Relaxed point defects in Ca4Ga2TaPaO12 (P-1)

Each is one defect in a periodic cell, named by the atoms that it adds and removes. Nearby atoms may have rearranged, and its site needn't be the most stable one. Unless it was free, the lattice is the bulk crystal's, which may come from another functional.

One O vacancy (Ca16Ga8O47Pa4Ta4), relaxed in r2SCAN:
79
Lattice="10.951 0.017 0.0038 -5.3875 5.5747 -7.8734 16.356 5.6944 7.9387" pbc="T T T"
O 2.303 5.418 -5.986
O 7.763 5.456 -6.015
Ca 0.007 5.869 -5.961
Ca 5.444 5.865 -5.969
O -0.966 4.398 -4.35
O 4.524 4.434 -4.295
O 3.91 7.364 -4.283
O 9.405 7.356 -4.346
Ga 5.508 2.794 -3.918
Pa 2.763 5.597 -3.862
Pa 8.247 5.599 -3.895
Ga 5.506 8.418 -3.896
Ga 10.984 8.419 -3.882
O 1.622 3.815 -3.475
O 7.134 3.807 -3.528
O 6.507 6.778 -3.46
O 11.949 6.77 -3.477
O 5.025 2.933 -1.92
O 10.428 2.955 -1.91
O 10.414 8.668 -1.891
O 15.982 8.673 -1.895
Ca 8.151 2.527 -1.829
Ca 2.72 2.567 -1.8
Ca 5.487 5.34 -1.785
Ca 11.067 5.309 -1.819
O 8.769 5.811 -1.805
Ca 13.666 8.148 -1.758
Ca 8.139 8.174 -1.826
O 14.126 5.767 -1.729
O 1.121 1.18 -0.356
O 6.633 1.188 -0.378
O 12.513 3.928 -0.301
O 7.102 3.97 -0.343
O 6.593 6.837 -0.327
O 11.997 6.86 -0.341
O 12.542 9.617 -0.299
O 18.041 9.655 -0.325
Ga 2.73 0.009 0.002
Ta 5.507 2.817 0.04
Ta 10.937 2.806 0.022
Ga 8.208 5.629 0.024
Ta 10.934 8.466 0.035
Ta 16.445 8.5 0.051
Ga 13.588 5.671 0.31
O 9.342 1.635 0.363
O 3.9 1.658 0.363
O 9.833 4.436 0.401
O 15.414 4.439 0.373
O 9.338 7.31 0.412
O 14.849 7.407 0.353
O 15.327 10.122 0.421
O 20.767 10.112 0.422
O 6.005 2.614 1.943
Ca 13.723 3.015 1.862
Ca 8.287 3.081 1.888
O 18.65 5.479 1.883
Ca 10.756 5.992 1.923
Ca 16.366 5.974 1.879
Ca 13.732 8.781 1.886
Ca 19.232 8.766 1.925
O 11.407 2.625 1.952
O 11.432 8.309 1.959
O 16.947 8.324 1.963
O 15.357 4.479 3.463
O 14.791 7.386 3.485
O 9.905 4.486 3.556
O 20.275 7.416 3.559
Pa 13.667 5.657 3.928
Pa 19.099 5.661 3.999
Ga 16.387 8.473 4.003
O 12.549 3.895 4.257
O 22.855 6.794 4.305
O 17.952 3.9 4.427
O 17.328 6.81 4.372
O 14.121 5.846 6.019
Ca 16.419 5.415 6.082
Ca 21.902 5.451 6.059
O 19.604 5.88 6.093
Ga 24.555 5.704 7.938
